Relaxed crystal structures

Cu4FeTiO6 (Cm), relaxed in r2SCAN+U:
{"group": "Im", "cell": {"a": 8.886, "b": 2.972, "c": 11.318, "beta": 109.94}, "sites": [["Cu", "2a", 0, 0, 0], ["Cu", "2a", 0.3278, 0.5, 0.1286], ["Cu", "2a", 0.4982, 0, 1.0001], ["Cu", "2a", 0.6718, 0.5, 0.8766], ["Fe", "2a", 0.1436, 0.5, 0.821], ["Ti", "2a", 0.3498, 0, 0.6859], ["O", "2a", 0.141, 0.5, -0.0057], ["O", "2a", 0.3192, 0, 0.8507], ["O", "2a", 0.4976, 0.5, 0.7303], ["O", "2a", 0.8579, 0.5, 1.0137], ["O", "2a", -0.0033, 0, 0.7739], ["O", "2a", 0.1874, 0.5, 0.6432]]}

Cu6FeSbO8 (C2/m), relaxed in r2SCAN+U:
{"group": "I2/m", "cell": {"a": 11.811, "b": 3.014, "c": 11.161, "beta": 103.5}, "sites": [["Cu", "4i", 0.0068, 0.5, 0.2406], ["Cu", "4i", 0.2572, 0.5, 0.1068], ["Cu", "4i", 0.2658, 0.5, 0.6047], ["Fe", "2a", 0, 0, 0], ["Sb", "2c", 0, 0, 0.5], ["O", "4i", 0.1002, 0.5, 0.0875], ["O", "4i", 0.0775, 0, 0.3609], ["O", "4i", 0.1016, 0.5, 0.5813], ["O", "4i", 0.0756, 0, 0.8518]]}

Cu4MnFeO6 (Cm), relaxed in r2SCAN+U:
{"group": "Im", "cell": {"a": 8.855, "b": 2.923, "c": 11.139, "beta": 109.44}, "sites": [["Cu", "2a", 0, 0, 0], ["Cu", "2a", 0.3304, 0.5, 0.1254], ["Cu", "2a", 0.5048, 0, -0.0058], ["Cu", "2a", 0.6657, 0.5, 0.8704], ["Fe", "2a", 0.1497, 0.5, 0.8187], ["Mn", "2a", 0.347, 0, 0.6784], ["O", "2a", 0.143, 0.5, 0.9922], ["O", "2a", 0.3246, 0, 0.8448], ["O", "2a", 0.4947, 0.5, 0.7201], ["O", "2a", 0.8538, 0.5, 0.009], ["O", "2a", 0.9992, 0, 0.7703], ["O", "2a", 0.1925, 0.5, 0.6395]]}

Cu4CrTiO6 (Cm), relaxed in r2SCAN+U:
{"group": "Im", "cell": {"a": 8.83, "b": 2.963, "c": 11.173, "beta": 109.38}, "sites": [["Cu", "2a", 0, 0, 0], ["Cu", "2a", 0.3297, 0.5, 0.136], ["Cu", "2a", 0.4917, 0, 0.0087], ["Cu", "2a", 0.6696, 0.5, 0.8814], ["Cr", "2a", 0.1481, 0.5, 0.8251], ["Ti", "2a", 0.3476, 0, 0.6894], ["O", "2a", 0.144, 0.5, 0.9979], ["O", "2a", 0.3142, 0, 0.8573], ["O", "2a", 0.4945, 0.5, 0.7359], ["O", "2a", 0.856, 0.5, 0.018], ["O", "2a", 0.9972, 0, 0.7847], ["O", "2a", 0.1828, 0.5, 0.6513]]}

Cu4MnTiO6 (Cm), relaxed in r2SCAN+U:
{"group": "Im", "cell": {"a": 8.898, "b": 2.923, "c": 11.66, "beta": 111.25}, "sites": [["Cu", "2a", 0, 0, 0], ["Cu", "2a", 0.3255, 0.5, 0.1327], ["Cu", "2a", 0.4806, 0, 0.9891], ["Cu", "2a", 0.6608, 0.5, 0.8731], ["Mn", "2a", 0.1414, 0.5, 0.8184], ["Ti", "2a", 0.3334, 0, 0.6692], ["O", "2a", 0.1404, 0.5, -0.0012], ["O", "2a", 0.2998, 0, 0.8402], ["O", "2a", 0.4837, 0.5, 0.7288], ["O", "2a", 0.8511, 0.5, 0.0093], ["O", "2a", -0.0074, 0, 0.7795], ["O", "2a", 0.1743, 0.5, 0.6274]]}

Cu4FeTiO6 (Cm), relaxed in r2SCAN+U:
{"group": "Cm", "cell": {"a": 16.105, "b": 2.978, "c": 5.996, "beta": 106.5}, "sites": [["Cu", "2a", 0, 0, 0], ["Cu", "2a", 0.0036, 0.5, 0.5026], ["Cu", "2a", 0.8276, 0, 0.4888], ["Cu", "2a", 0.6735, 0.5, 0.5098], ["Fe", "2a", 0.8403, 0.5, -0.0021], ["Ti", "2a", 0.6669, 0, 0.0055], ["O", "2a", 0.9647, 0.5, 0.1773], ["O", "2a", 0.7953, 0, 0.1681], ["O", "2a", 0.6486, 0.5, 0.1935], ["O", "2a", 0.0445, 0.5, 0.8305], ["O", "2a", 0.8569, 0, 0.8044], ["O", "2a", 0.6983, 0.5, 0.8277]]}

Cu4FeTiO6 (P1), relaxed in r2SCAN+U:
{"group": "P1", "cell": {"a": 5.383, "b": 5.209, "c": 6.028, "alpha": 107.42, "beta": 79.85, "gamma": 121.31}, "sites": [["Cu", "1a", 0, 0, 0], ["Cu", "1a", 0.3521, 0.1631, 0.5147], ["Cu", "1a", 0.0008, 0.5035, 0.5029], ["Cu", "1a", 0.6552, 0.8434, 0.4887], ["Fe", "1a", 0.3324, 0.6661, -0.0039], ["Ti", "1a", 0.6668, 0.3286, 0.0082], ["O", "1a", 0.3788, 0.0749, 0.1973], ["O", "1a", 0.9913, 0.3995, 0.1795], ["O", "1a", 0.6661, 0.7219, 0.1683], ["O", "1a", 0.6366, 0.952, 0.8066], ["O", "1a", 0.0023, 0.602, 0.8262], ["O", "1a", 0.3431, 0.2755, 0.835]]}

Cu4FeTiO6 (C2/m), relaxed in r2SCAN+U:
{"group": "C2/m", "cell": {"a": 16.596, "b": 2.972, "c": 11.758, "beta": 104.37}, "sites": [["Cu", "4i", 0.2514, 0, 0.2517], ["Cu", "2a", 0, 0, 0], ["Cu", "2d", 0, 0.5, 0.5], ["Cu", "4i", 0.1492, 0.5, 0.023], ["Cu", "4i", 0.1488, 0, 0.523], ["Fe", "4i", 0.0892, 0.5, 0.2683], ["Ti", "4i", 0.9186, 0, 0.2328], ["O", "4i", 0.1781, 0.5, 0.1833], ["O", "4i", 0.0166, 0, 0.1646], ["O", "4i", 0.867, 0.5, 0.1371], ["O", "4i", 0.329, 0.5, 0.3152], ["O", "4i", 0.1388, 0, 0.3657], ["O", "4i", 0.9787, 0.5, 0.3343]]}

Cu4FeTiO6 (P-1), relaxed in r2SCAN+U:
{"group": "P-1", "cell": {"a": 5.95, "b": 6.068, "c": 8.445, "alpha": 101.57, "beta": 100.2, "gamma": 104.18}, "sites": [["Cu", "1a", 0, 0, 0], ["Cu", "1d", 0.5, 0, 0], ["Cu", "2i", 0.0838, 0.5484, 0.7941], ["Cu", "2i", 0.2437, 0.5015, 0.5001], ["Cu", "2i", 0.4116, 0.4484, 0.2031], ["Fe", "2i", 0.3274, 0.972, 0.3341], ["Ti", "2i", 0.1814, 0.0489, 0.6732], ["O", "2i", 0.0058, 0.2312, 0.7718], ["O", "2i", 0.1526, 0.1705, 0.465], ["O", "2i", 0.1784, 0.8717, 0.8442], ["O", "2i", 0.3188, 0.1262, 0.1494], ["O", "2i", 0.335, 0.8307, 0.5391], ["O", "2i", 0.4955, 0.234, 0.77]]}
